Relaxed structures from a DFT study of an O vacancy near the interface of amorphous HfO2 on amorphous In2O3

They can include metastable forms and reference structures, such as a clean host or a free molecule. Learned potentials proposed many of the starting structures, and made any amorphous part.

A periodic cell (Hf40In52O157), relaxed in HSE06:
249
Lattice="11 0 0 0 11 0 0 0 26.2338" pbc="T T T"
O 9.489 7.102 0.222
Hf 7.696 8.084 0.234
O 5.766 9.433 0.247
O 0.006 4.532 0.344
Hf 5.591 5.479 0.332
O 3.873 6.42 0.449
O 0.996 0.852 0.546
In 9.781 0.267 0.638
In 1.771 5.675 0.59
O 7.696 0.828 0.69
O 2.704 3.663 0.973
O 2.701 9.721 1.085
In 4.163 8.282 1.337
In 5.725 0.323 1.423
In 0.718 2.912 1.429
O 6.498 7.049 1.506
O 3.77 1.265 1.626
O 8.617 9.293 1.633
O 9.833 1.985 1.938
In 10.741 8.333 1.907
O 1.544 7.246 2.021
In 7.904 2.953 2.091
O 5.602 4.577 2.092
In 2.077 0.168 2.481
O 6.133 2.001 2.624
In 4.226 3.067 2.711
O 0.982 4.743 2.844
O 8.303 4.871 2.812
O 0.213 10.133 3.021
O 5.628 10.221 3.244
O 1.286 1.96 3.276
O 4.245 7.571 3.307
In 6.545 5.939 3.421
In 7.504 9.319 3.358
In 10.141 5.335 3.6
In 2.387 6.473 3.746
O 10.079 7.441 3.707
In 10.208 1.563 4.01
O 3.514 4.538 4.117
O 8.212 2.251 4.181
O 7.181 7.629 4.382
O 2.653 10.613 4.499
In 6.334 1.033 4.626
In 1.636 3.611 4.604
O 4.365 2.051 4.655
In 4.221 9.094 4.806
O 10.493 3.518 4.874
O 7.947 10.605 4.894
In 0.767 9.617 5.019
O 2.243 8.087 5.204
O 6.415 5.036 5.394
O 1.352 5.62 5.496
O 9.213 5.544 5.645
In 8.937 7.565 5.563
O 10.677 0.495 5.695
In 8.228 3.663 5.736
In 4.787 3.747 5.837
In 3.205 0.893 6.149
O 5.071 10.701 6.14
O 6.651 2.414 6.327
O 1.821 2.559 6.393
O 10.331 8.906 6.447
O 4.6 7.946 6.61
In 8.96 10.554 6.693
In 10.839 4.9 6.81
In 2.652 6.775 6.898
O 7.575 7.897 7.114
O 4.149 5.24 7.187
In 5.985 6.373 7.151
In 0.321 1.619 7.529
O 4.185 2.358 7.49
O 9.691 3.205 7.538
O 1.871 10.932 7.628
In 5.656 9.395 7.859
In 5.989 1.418 8.006
O 1.515 5.006 8.093
O 7.387 10.777 8.122
O 10.109 0.139 8.405
O 1.555 7.706 8.383
O 9.838 6.032 8.453
In 0.434 9.42 8.53
In 2.948 3.64 8.553
O 7.219 5.172 8.585
In 8.193 7.286 9.034
O 4.681 10.946 9.05
O 5.967 7.731 9.096
O 1.492 2.17 9.362
In 9.034 4.08 9.373
In 0.646 6.191 9.529
In 2.684 0.382 9.625
O 9.63 8.834 9.632
O 6.44 2.306 9.799
In 8.625 10.854 10.018
O 4.067 4.365 10.078
In 6.084 4.374 10.165
O 1.434 9.928 10.405
O 10.733 4.524 10.491
O 9.411 1.823 10.652
O 6.642 10.014 10.926
In 5.508 0.807 10.99
O 7.966 7.326 11.15
In 0.389 2.645 11.152
In 5.713 7.985 11.169
O 7.953 4.272 11.254
O 3.636 7.385 11.296
O 3.537 1.158 11.406
O 0.631 7.046 11.39
O 5.817 5.855 11.698
In 9.794 8.219 11.689
In 2.065 8.576 11.84
O 1.986 4.188 11.928
In 3.752 5.366 11.939
O 9.034 10.193 12.083
In 8.343 2.553 12.387
O 6.777 1.188 12.554
In 0.295 5.312 12.69
In 7.722 5.858 12.675
O 0.931 1.411 12.846
O 10.291 3.542 12.98
In 2.969 2.389 13.054
O 4.588 3.658 13.119
O 5.863 8.633 13.23
O 0.23 8.965 13.187
In 7.179 10.242 13.178
O 9.604 6.698 13.262
In 10.444 10.876 13.426
O 3.118 9.048 13.565
O 9.242 1.475 14.036
O 7.278 3.499 14.146
O 4.057 6.032 14.18
O 1.682 3.718 14.45
O 6.843 6.023 14.538
O 0.906 6.285 14.5
O 3.638 1.029 14.603
Hf 0.138 2.544 14.671
Hf 4.531 8.053 14.713
Hf 5.481 4.331 14.752
In 2.243 10.439 14.778
Hf 10.512 7.768 14.894
O 8.9 9.168 14.86
O 6.929 0.278 15.169
O 0.487 0.451 15.227
Hf 2.479 5.414 15.488
Hf 7.95 2.19 15.57
O 9.698 3.573 15.676
O 1.089 8.756 15.679
O 6.12 8.347 15.914
O 3.699 3.859 16.007
Hf 4.934 0.612 16.142
O 3.813 9.733 16.068
O 5.926 2.571 16.22
O 9.346 6.482 16.216
O 3.317 7.153 16.295
Hf 7.235 6.838 16.384
Hf 8.18 10.101 16.545
O 9.14 0.89 16.616
O 5.772 5.39 16.65
O 0.901 2.378 16.713
Hf 9.418 4.692 17.268
Hf 2.259 8.509 17.279
O 10.169 9.705 17.251
Hf 0.067 0.654 17.438
O 1.763 5.048 17.367
O 8.027 3.225 17.466
O 6.206 10.641 17.456
O 3.731 1.167 17.654
Hf 2.603 3.092 17.653
O 7.959 8.367 17.773
O 1.651 10.412 17.838
Hf 6.219 3.974 17.912
O 0.676 7.45 18.118
O 7.689 5.622 18.191
O 4.409 3.467 18.625
O 10.618 4.44 18.794
Hf 10.023 8.563 18.878
O 8.35 10.467 18.855
O 10.12 1.526 19.089
O 1.575 1.613 19.071
Hf 6.549 9.632 19.082
O 3.142 8.914 19.173
Hf 2.926 0.085 19.295
Hf 1.217 5.796 19.338
O 5.849 7.779 19.415
O 2.104 3.878 19.631
O 3.205 6.125 19.694
O 9.066 7.105 19.93
O 6.273 4.419 19.986
O 4.908 10.605 19.954
Hf 0.273 2.909 20.116
Hf 7.172 6.356 20.147
O 10.469 9.926 20.284
Hf 8.929 0.575 20.405
Hf 4.027 7.634 20.504
O 7.096 1.733 20.635
Hf 4.169 3.872 20.573
O 0.481 7.488 20.594
O 3.956 1.897 21.05
O 7.142 10.177 21.067
O 0.205 4.947 21.17
O 1.982 10.767 21.193
O 9.502 2.527 21.316
Hf 5.618 0.593 21.547
O 8.272 5.227 21.535
O 5.502 6.48 21.513
Hf 7.535 3.407 21.688
Hf 0.881 9.117 21.735
Hf 9.868 6.593 21.857
O 1.032 2.485 22.004
O 3.017 4.681 22.014
O 7.785 7.674 22
O 2.803 8.064 22.039
O 9.273 0.163 22.372
O 5.543 3.654 22.365
O 10.017 8.578 22.643
Hf 2.466 1.089 22.819
O 4.207 10.9 22.766
Hf 8.054 9.595 22.888
Hf 1.174 4.5 22.99
O 0.651 6.54 23.14
Hf 10.195 1.804 23.295
Hf 6.406 6.964 23.327
O 6.723 0.291 23.513
O 8.025 2.854 23.495
O 6.05 8.837 23.562
Hf 4.174 4.409 23.713
O 0.777 0.613 23.78
O 1.168 9.054 23.813
O 2.91 2.802 23.899
O 9.268 6.296 23.894
O 4.533 6.399 23.909
O 10.624 3.685 23.966
Hf 2.574 7.336 24.02
O 2.378 5.253 24.502
Hf 4.965 10.317 24.595
Hf 10.446 7.893 24.684
O 8.481 8.953 24.768
O 3.108 0.435 24.868
O 3.489 8.908 24.945
O 9.313 1.177 25.001
Hf 7.379 1.822 25.138
O 6.881 6.463 25.261
O 5.044 3.869 25.446
In 9.37 4.826 25.396
O 5.447 1.123 25.602
O 1.224 7.355 25.593
Hf 1.712 10.137 25.573
In 3.534 2.214 25.937
O 7.83 3.608 26.189
O 10.798 9.509 26.199

A periodic cell (Hf80In104O315, charge +2), relaxed in HSE06:
499
Lattice="11 11 0 -11 11 0 0 0 26.2338" pbc="T T T"
O -0.165 9.523 0.019
O -0.159 20.491 0.007
Hf 7.723 8.079 0.236
O -1.496 7.159 0.289
Hf -3.302 8.125 0.258
O 5.764 9.444 0.28
O -5.208 9.465 0.29
Hf -5.431 16.507 0.346
O -1.482 18.135 0.266
O -0.008 4.536 0.401
Hf -5.446 5.508 0.358
O 0.023 15.552 0.377
O 3.852 6.445 0.491
O 3.864 17.466 0.532
In 1.755 5.691 0.627
In 9.831 11.243 0.635
In -1.193 11.278 0.607
O -9.957 11.836 0.578
O 1.027 11.872 0.558
In 1.799 16.697 0.573
O 7.731 11.832 0.741
O -3.277 11.878 0.715
O 2.726 3.666 0.986
O 2.713 14.682 1.008
O -8.258 9.693 1.118
O 2.705 9.731 1.1
In 4.17 8.309 1.346
In 0.761 2.894 1.419
In -6.751 8.306 1.412
In -5.256 11.344 1.415
In 5.724 11.344 1.411
In 0.752 13.929 1.448
O -4.523 7.144 1.632
O 6.525 7.055 1.554
O -7.212 12.268 1.633
O 3.775 12.286 1.613
O -2.374 9.329 1.704
O 8.625 9.288 1.675
O -1.106 1.965 1.918
In -0.289 8.35 1.925
O -1.11 12.976 1.917
In -0.278 19.317 1.916
O 1.508 7.265 2.074
In -3.063 13.875 2.056
In 7.938 13.874 2.05
O -5.436 15.608 2.115
O 5.578 15.618 2.129
O 1.49 18.216 2.073
In -8.9 11.155 2.47
In 2.096 11.179 2.47
O -4.881 13.025 2.634
O 6.118 13.027 2.625
In -6.797 14.075 2.718
In 4.202 14.082 2.71
O -2.687 4.766 2.903
O 1.018 4.77 2.88
O 0.988 15.736 2.903
O -2.697 15.751 2.936
O 0.213 10.168 3.079
O 0.212 21.145 3.061
O 1.351 1.965 3.287
O 4.197 7.612 3.33
O -5.356 10.22 3.256
O 5.652 10.234 3.26
O 1.34 12.961 3.301
In -4.402 5.909 3.44
O -6.816 7.598 3.385
In -3.525 9.228 3.386
In 7.489 9.249 3.367
In -4.414 16.901 3.43
In -0.837 5.332 3.616
In -0.844 16.326 3.638
In 2.357 6.476 3.791
O -0.928 7.438 3.755
In 2.347 17.462 3.796
O -0.936 18.434 3.753
In -0.727 1.49 3.956
In -0.732 12.47 3.954
O -2.76 13.063 4.125
O 8.244 13.088 4.123
O 3.495 4.531 4.167
O 3.483 15.526 4.169
O 7.202 7.576 4.426
O -3.787 7.567 4.466
O -8.348 10.588 4.523
O 2.666 10.591 4.515
In -4.663 11.986 4.589
In 6.342 11.997 4.582
In 1.591 3.626 4.652
O -6.638 13.036 4.66
O 4.366 13.039 4.656
In 1.579 14.618 4.667
O -0.544 3.453 4.789
In 4.214 9.082 4.842
O -0.561 14.434 4.809
In -6.808 9.079 4.874
O 7.91 10.5 4.94
In 0.789 9.606 5.046
O -3.109 10.486 4.96
In 0.774 20.597 5.037
O 2.236 8.064 5.283
O 2.218 19.059 5.296
O -4.572 5.012 5.41
O -4.577 16.016 5.404
In -2.698 3.584 5.607
O 1.293 5.602 5.559
In -2.021 7.511 5.649
In -2.695 14.574 5.6
O 1.28 16.596 5.565
In -2.036 18.514 5.631
O -0.301 0.479 5.69
O -1.772 5.484 5.656
O -0.305 11.476 5.699
O -1.779 16.486 5.668
In -6.203 14.747 5.821
In 4.793 14.75 5.817
In -7.8 11.896 6.144
In 3.209 11.894 6.14
O -5.934 10.706 6.171
O 5.077 10.707 6.161
O -4.317 13.395 6.254
O 6.687 13.393 6.251
O 1.819 2.551 6.417
O 1.824 13.544 6.425
O -0.644 8.906 6.458
O -0.655 19.905 6.452
O -6.379 7.944 6.641
O 4.63 7.942 6.614
In -2.013 10.548 6.681
In 8.991 10.552 6.675
In -0.223 4.948 6.985
In 2.623 6.75 6.984
In -0.233 15.949 7.001
In 2.615 17.745 6.992
In -4.984 6.362 7.147
In 6.015 6.359 7.144
O 4.177 5.236 7.214
O -3.406 7.86 7.169
O 7.59 7.864 7.153
O 4.179 16.237 7.215
O -1.355 3.132 7.449
In 0.339 1.588 7.536
In 0.335 12.585 7.535
O -6.795 13.373 7.466
O 4.209 13.373 7.464
O -1.359 14.126 7.453
O -9.114 10.924 7.632
O 1.886 10.915 7.619
In -5.298 9.359 7.885
In 5.707 9.357 7.866
In -5.011 12.386 7.905
In 5.993 12.385 7.899
O 1.561 5.023 8.133
O -3.607 10.77 8.077
O 7.397 10.77 8.067
O 1.565 16.022 8.135
O -0.939 6.429 8.287
O -0.933 17.433 8.3
O -0.878 11.111 8.396
O 10.123 11.116 8.392
O 1.662 7.698 8.543
In 2.963 3.628 8.552
O -3.723 5.148 8.608
In 0.392 9.307 8.586
In 2.965 14.624 8.553
O -3.723 16.149 8.599
O 1.663 18.7 8.552
In 0.396 20.311 8.589
O -6.296 10.975 9.023
O 4.708 10.968 9.007
In -2.728 7.177 9.07
O -5.044 7.68 9.102
O 5.954 7.679 9.087
In -2.727 18.182 9.058
O 1.509 2.181 9.369
In -2.282 3.516 9.366
O 1.513 13.171 9.367
In -2.284 14.512 9.364
In -8.33 11.372 9.621
In 2.674 11.359 9.604
O -4.386 13.377 9.629
O 6.62 13.374 9.626
In 0.671 6.083 9.682
O -1.42 8.863 9.68
In 0.681 17.076 9.693
O -1.421 19.871 9.674
O -0.55 4.385 10.034
In -2.379 10.8 9.998
In 8.622 10.803 9.994
O -0.544 15.372 10.018
O 4.055 4.223 10.158
O 4.056 15.213 10.166
In -4.956 15.474 10.171
In 6.045 15.47 10.18
O -9.613 9.981 10.436
O 1.392 9.973 10.429
O -1.672 1.811 10.632
O -1.676 12.807 10.628
O -4.315 10.011 10.842
O 6.688 10.003 10.825
In -5.409 11.812 10.889
In 5.599 11.8 10.875
In 0.371 2.9 11.102
In 5.691 8.005 11.145
In 0.371 13.89 11.095
O -3.059 18.311 11.149
O -3.058 7.306 11.163
In -5.315 7.999 11.156
O -3.17 4.248 11.321
O -7.414 7.433 11.273
O 3.591 7.434 11.255
O 3.627 12.121 11.334
O -3.169 15.251 11.311
O 0.479 7.153 11.429
O -7.38 12.145 11.351
O 0.475 18.159 11.43
O 1.681 15.733 11.546
O 1.687 4.724 11.562
O -5.255 5.897 11.715
O 5.747 5.903 11.704
In -1.29 8.266 11.793
In 2.013 8.593 11.845
In -1.295 19.273 11.783
In 3.667 5.421 11.936
In 3.664 16.416 11.945
In 2.006 19.598 11.854
O -1.948 10.273 12.058
O 9.044 10.279 12.06
In -2.708 13.578 12.43
In 8.287 13.574 12.437
O -4.241 12.17 12.513
O 6.754 12.163 12.506
O 0.975 1.599 12.732
In -3.32 5.877 12.712
O 0.983 12.595 12.738
In -3.318 16.882 12.696
O -0.75 3.681 12.893
In 0.238 5.511 12.933
O -0.752 14.673 12.872
In 0.232 16.508 12.929
In 3.07 13.205 13.029
In -7.947 13.238 13.053
O -6.55 14.708 13.099
O 4.433 14.701 13.113
O -5.173 8.682 13.176
O 5.834 8.679 13.172
In -3.792 10.239 13.208
In 7.21 10.241 13.223
O 0.217 9.051 13.283
In -0.498 10.989 13.325
In 10.515 11.015 13.293
O 0.194 20.063 13.274
O -1.481 6.791 13.38
O -1.487 17.792 13.367
O -7.897 9.099 13.545
O 3.119 9.072 13.541
O -1.712 12.557 14.011
O 9.283 12.56 14.014
O 3.99 6.083 14.156
O 7.191 14.445 14.177
O -3.796 14.46 14.174
O 1.594 14.951 14.243
O 3.988 17.087 14.162
O 1.626 3.917 14.252
O -4.257 17.011 14.533
Hf 0.134 2.666 14.608
O -4.25 5.983 14.555
O -7.346 12.028 14.625
O 3.656 11.999 14.604
Hf 0.14 13.658 14.589
O 0.793 6.423 14.735
Hf -6.493 8.101 14.694
Hf 4.525 8.09 14.693
O -2.253 9.278 14.674
O 8.717 9.261 14.693
O 0.79 17.455 14.713
In -8.749 10.448 14.83
In 2.251 10.421 14.809
Hf -5.586 15.33 14.769
Hf 5.406 15.316 14.788
O 0.514 0.564 15.126
Hf -0.549 8.012 15.109
O 0.526 11.544 15.132
Hf -0.565 19.03 15.088
O -4.094 11.341 15.16
O 6.9 11.341 15.161
Hf 2.451 5.496 15.521
Hf 2.429 16.507 15.505
Hf -3.042 13.199 15.605
Hf 7.94 13.194 15.614
O -1.307 14.629 15.638
O -1.312 3.615 15.673
O 1.201 8.835 15.719
O 1.172 19.862 15.709
O -4.849 8.387 15.824
O 6.165 8.411 15.835
O 3.631 3.868 15.948
O 3.597 14.866 15.936
O -7.14 9.768 16.077
O 3.846 9.75 16.087
Hf -6.053 11.617 16.192
Hf 4.926 11.622 16.198
O -1.754 17.535 16.243
O -1.765 6.512 16.265
O 3.351 7.186 16.32
O -5.08 13.592 16.266
O 5.897 13.589 16.27
O 3.317 18.204 16.308
Hf -3.852 6.817 16.419
Hf -3.828 17.835 16.396
Hf -2.894 10.059 16.47
Hf 8.076 10.06 16.488
O 0.92 2.451 16.632
O -1.839 11.815 16.592
O 9.145 11.812 16.593
O 0.896 13.451 16.604
O -5.289 5.341 16.682
O -5.268 16.37 16.658
O -0.952 9.326 16.901
O -0.969 20.351 16.92
Hf -1.611 4.729 17.294
Hf -1.586 15.741 17.26
Hf 0.094 0.776 17.376
O 1.794 5.068 17.394
Hf 2.301 8.54 17.359
Hf 0.108 11.766 17.385
O 1.735 16.069 17.365
Hf 2.24 19.52 17.353
O -2.971 3.224 17.474
O -4.744 10.694 17.487
O 6.24 10.698 17.482
O -2.937 14.234 17.457
O 3.653 12.157 17.631
Hf 2.574 14.139 17.632
Hf 2.612 3.137 17.679
O -3.178 8.355 17.736
O -7.269 12.186 17.677
O 7.805 8.355 17.795
O -9.444 10.451 17.837
O 1.508 10.399 17.919
Hf -4.755 14.978 17.936
Hf 6.231 14.977 17.989
O 0.705 7.478 18.132
O 0.64 18.488 18.138
O -3.361 5.602 18.241
O -3.338 16.622 18.204
O 4.391 14.434 18.565
O -6.586 14.523 18.604
O -0.365 4.462 18.778
Hf -1.04 8.593 18.815
O -2.501 10.337 18.803
O 8.471 10.373 18.834
O -0.402 15.447 18.79
Hf -1.103 19.601 18.811
O 1.501 12.676 18.948
O -0.88 1.553 19.034
O 1.558 1.675 18.997
Hf -4.405 9.596 19.073
Hf 6.567 9.681 19.135
O -0.905 12.527 19.053
O -7.906 9.023 19.183
O 3.192 8.995 19.223
O -5.191 7.785 19.324
Hf -8.083 11.124 19.324
Hf 1.229 5.816 19.359
Hf 2.918 11.15 19.375
Hf 1.194 16.837 19.371
O 5.86 7.846 19.52
O 2.108 14.897 19.633
O 3.13 17.265 19.601
O 2.14 3.9 19.658
O 3.202 6.202 19.669
O -1.984 7.215 19.902
O 4.956 10.734 19.915
O -1.905 18.106 19.918
O -6.072 10.558 19.957
O -4.715 15.407 20.011
Hf 0.265 2.929 20.131
Hf 0.246 13.926 20.11
O 6.118 15.462 20.082
Hf -3.88 6.381 20.209
Hf -3.814 17.372 20.183
O -0.478 20.885 20.223
O -0.516 9.899 20.271
Hf -2.028 11.513 20.401
Hf 8.944 11.618 20.411
Hf -6.984 7.689 20.493
Hf 4.078 14.67 20.526
O 0.47 7.437 20.623
Hf 4.033 7.654 20.552
O -3.869 12.705 20.609
O 7.205 12.803 20.601
Hf -6.819 14.841 20.578
O 0.523 18.422 20.671
O 3.639 12.699 20.801
O -3.793 10.149 21.028
O -7.023 12.858 20.96
O 7.176 10.272 21.066
O 0.242 4.925 21.173
O 1.923 10.728 21.223
O -9.024 10.802 21.198
O 0.247 15.903 21.189
O -1.397 2.47 21.331
O -2.589 5.134 21.293
O -1.481 13.49 21.312
O -5.524 6.68 21.502
Hf -5.355 11.576 21.519
Hf 5.617 11.777 21.532
O -2.694 16.204 21.516
O 5.503 6.452 21.551
Hf 0.846 9.078 21.748
Hf -3.449 14.385 21.673
Hf 0.87 20.117 21.716
Hf -1.143 6.559 21.831
Hf 7.424 14.492 21.836
Hf -1.075 17.542 21.873
O 1.094 2.486 22.012
O 3.061 4.691 22.019
O -3.194 7.568 22.028
O 1.047 13.452 21.983
O 3.177 15.703 21.985
O -3.224 18.67 21.989
O 2.791 19.093 22.041
O 2.789 8.052 22.076
O 5.359 13.846 22.138
O 9.346 11.108 22.345
O -1.703 11.132 22.373
O -5.445 14.581 22.37
O -0.967 19.526 22.643
O -1.003 8.541 22.653
O 4.255 10.953 22.749
O -6.763 10.918 22.765
Hf -8.523 12.077 22.844
Hf 2.47 12.075 22.806
Hf -2.956 9.539 22.907
Hf 8.069 9.598 22.874
Hf 1.207 4.488 22.993
Hf 1.311 15.44 23.018
O -4.564 4.783 23.192
O 0.628 6.509 23.174
O 0.681 17.457 23.192
Hf -0.776 1.778 23.281
Hf 6.418 6.976 23.35
Hf -0.776 12.781 23.278
Hf -4.544 6.802 23.386
O -4.24 11.32 23.477
O 8.176 13.706 23.485
O -2.927 13.899 23.502
O -4.854 8.841 23.628
O 6.049 8.841 23.56
O 6.779 11.268 23.563
Hf 4.417 15.4 23.631
Hf 4.208 4.407 23.714
O 1.141 9.035 23.843
O -10.183 11.589 23.809
O 0.8 11.607 23.818
O 2.972 13.821 23.818
O 1.155 20.034 23.819
O -1.768 6.266 23.924
O -8.043 13.799 23.907
O -1.723 17.271 23.918
O -0.312 3.649 23.998
O 4.556 6.397 23.963
O -0.278 14.647 23.974
O 4.537 17.438 23.955
Hf 2.607 18.311 24
Hf 2.573 7.329 24.05
O 2.404 5.244 24.51
O 2.492 16.223 24.5
Hf -5.988 10.282 24.568
Hf 4.981 10.343 24.574
Hf -0.561 7.868 24.706
Hf -0.526 18.872 24.691
O 8.498 8.937 24.766
O -2.449 8.994 24.816
O -7.494 8.912 24.929
O 3.487 8.927 24.947
O -7.865 11.425 24.892
O 3.132 11.455 24.872
O 9.362 12.082 25.009
O -1.677 12.169 24.987
Hf 7.443 12.742 25.118
Hf -3.601 12.818 25.102
In -1.57 15.741 25.34
O -4.122 17.492 25.3
In -1.606 4.746 25.358
O -4.133 6.556 25.418
O -5.934 14.882 25.472
O 4.969 14.897 25.519
O 1.224 7.336 25.62
Hf -9.238 10.095 25.563
Hf 1.725 10.156 25.559
O -5.515 12.114 25.595
O 5.478 12.132 25.606
O 1.264 18.358 25.601
In -7.431 13.206 25.932
In 3.541 13.264 25.899
O -3.13 3.553 26.178
O -3.122 14.591 26.192
